Relaxed point defects in Y2Zn3 (Cmcm)

Each is one defect in a periodic cell, named by the atoms that it adds and removes. Nearby atoms may have rearranged, and its site needn't be the most stable one. Unless it was free, the lattice is the bulk crystal's, which may come from another functional.

One Y vacancy (Y23Zn36, net moment 3.5 μB), relaxed in r2SCAN:
59
Lattice="-3.6646 0 -8.7713 10.9939 0 0 1.8323 -13.3328 0" pbc="T T T"
Zn 1.653 -12.69 -7.685
Zn 5.514 -12.701 -7.677
Zn 9.324 -12.702 -7.665
Zn 5.5 -10.205 -7.676
Zn -1.51 -10.121 -7.655
Zn 1.505 -10.11 -7.703
Y 7.409 -7.888 -7.712
Zn 3.511 -4.513 -7.682
Zn 7.429 -4.541 -7.67
Zn 0.057 -4.396 -7.673
Y -1.839 -1.972 -7.692
Y 5.499 -1.933 -7.686
Y 3.584 -7.893 -7.632
Y 1.827 -1.835 -7.641
Y 3.615 -11.408 -5.566
Y 5.501 -5.522 -5.601
Y 7.383 -11.377 -5.524
Zn 1.533 -8.766 -5.51
Zn 5.57 -8.815 -5.531
Y 9.211 -5.575 -5.488
Y 1.777 -5.532 -5.48
Zn 7.375 -3.155 -5.47
Zn 3.633 -3.138 -5.491
Zn -0.069 -0.626 -5.48
Zn 3.694 -0.604 -5.493
Zn 7.363 -0.628 -5.476
Y -0.007 -11.456 -5.373
Zn 9.344 -8.786 -5.444
Zn -0.027 -3.136 -5.449
Y 3.629 -7.818 -3.527
Zn 5.481 -10.204 -3.358
Zn 1.801 -12.733 -3.281
Zn 5.562 -12.706 -3.325
Zn 9.131 -12.709 -3.261
Zn 1.826 -10.214 -3.288
Y 7.338 -7.799 -3.303
Zn -0.013 -4.551 -3.253
Zn 7.304 -4.569 -3.289
Zn 3.691 -4.543 -3.32
Y 1.836 -1.907 -3.3
Y 5.503 -1.917 -3.333
Zn 9.198 -10.199 -3.225
Y 9.148 -1.944 -3.232
Y 0.044 -7.802 -3.044
Y 3.671 -11.472 -1.222
Y 7.29 -11.367 -1.056
Zn 2.141 -8.763 -1.061
Zn 5.341 -8.804 -1.147
Zn 9.082 -8.802 -1.052
Y 5.443 -5.611 -1.096
Y 1.902 -5.519 -1.066
Zn 0.023 -3.154 -1.096
Zn 3.739 -3.131 -1.126
Zn 7.219 -3.149 -1.097
Zn 0.013 -0.628 -1.084
Zn 3.686 -0.617 -1.11
Zn 7.297 -0.615 -1.092
Y 11.041 -11.4 -1.004
Y 9.128 -5.512 -0.991

One Zn vacancy (Y24Zn35, net moment 5.6 μB), relaxed in r2SCAN:
59
Lattice="-3.6646 0 -8.7713 10.9939 0 0 1.8323 -13.3328 0" pbc="T T T"
Zn 1.871 -12.742 -7.675
Zn 5.466 -12.725 -7.672
Zn 9.16 -12.74 -7.676
Zn 1.933 -10.235 -7.672
Zn 5.497 -10.202 -7.67
Zn 9.073 -10.236 -7.679
Y 0.003 -7.98 -7.682
Y 3.685 -7.788 -7.72
Zn 3.905 -4.546 -7.682
Zn 7.085 -4.543 -7.664
Y 1.839 -1.976 -7.696
Y -1.838 -1.948 -7.657
Y 5.492 -1.909 -7.668
Y 7.317 -7.796 -7.622
Y 1.839 -5.51 -5.647
Y 9.161 -5.485 -5.566
Y 0.006 -11.429 -5.521
Y 3.672 -11.437 -5.47
Y 7.323 -11.43 -5.463
Zn 1.929 -8.818 -5.489
Zn 5.434 -8.82 -5.46
Zn 9.14 -8.843 -5.482
Zn 3.649 -3.147 -5.457
Zn 7.29 -3.144 -5.484
Zn 0.012 -0.623 -5.492
Zn 3.658 -0.633 -5.481
Zn 7.324 -0.626 -5.483
Y 5.472 -5.556 -5.368
Zn 0.038 -3.112 -5.437
Y 0.021 -7.775 -3.379
Zn 1.822 -12.723 -3.291
Zn 5.489 -12.733 -3.281
Zn 9.185 -12.726 -3.294
Zn 1.821 -10.198 -3.291
Zn 5.474 -10.206 -3.284
Zn 9.208 -10.204 -3.291
Y 7.336 -7.815 -3.291
Zn 0.112 -4.585 -3.326
Zn 7.337 -4.538 -3.291
Y 1.828 -1.902 -3.281
Y 5.513 -1.926 -3.28
Y 9.147 -1.932 -3.303
Y 3.647 -7.788 -3.199
Zn 3.542 -4.588 -3.25
Y 9.186 -5.56 -1.202
Y 3.664 -11.425 -1.067
Y 7.345 -11.433 -1.114
Y 10.988 -11.439 -1.095
Zn 1.729 -8.822 -1.095
Zn 5.539 -8.843 -1.094
Zn 9.231 -8.814 -1.113
Zn 0.005 -3.146 -1.115
Zn 3.625 -3.114 -1.139
Zn 7.371 -3.146 -1.096
Zn -0.014 -0.631 -1.097
Zn 3.67 -0.622 -1.083
Zn 7.339 -0.629 -1.095
Y 5.5 -5.489 -1.024
Y 1.824 -5.507 -0.929
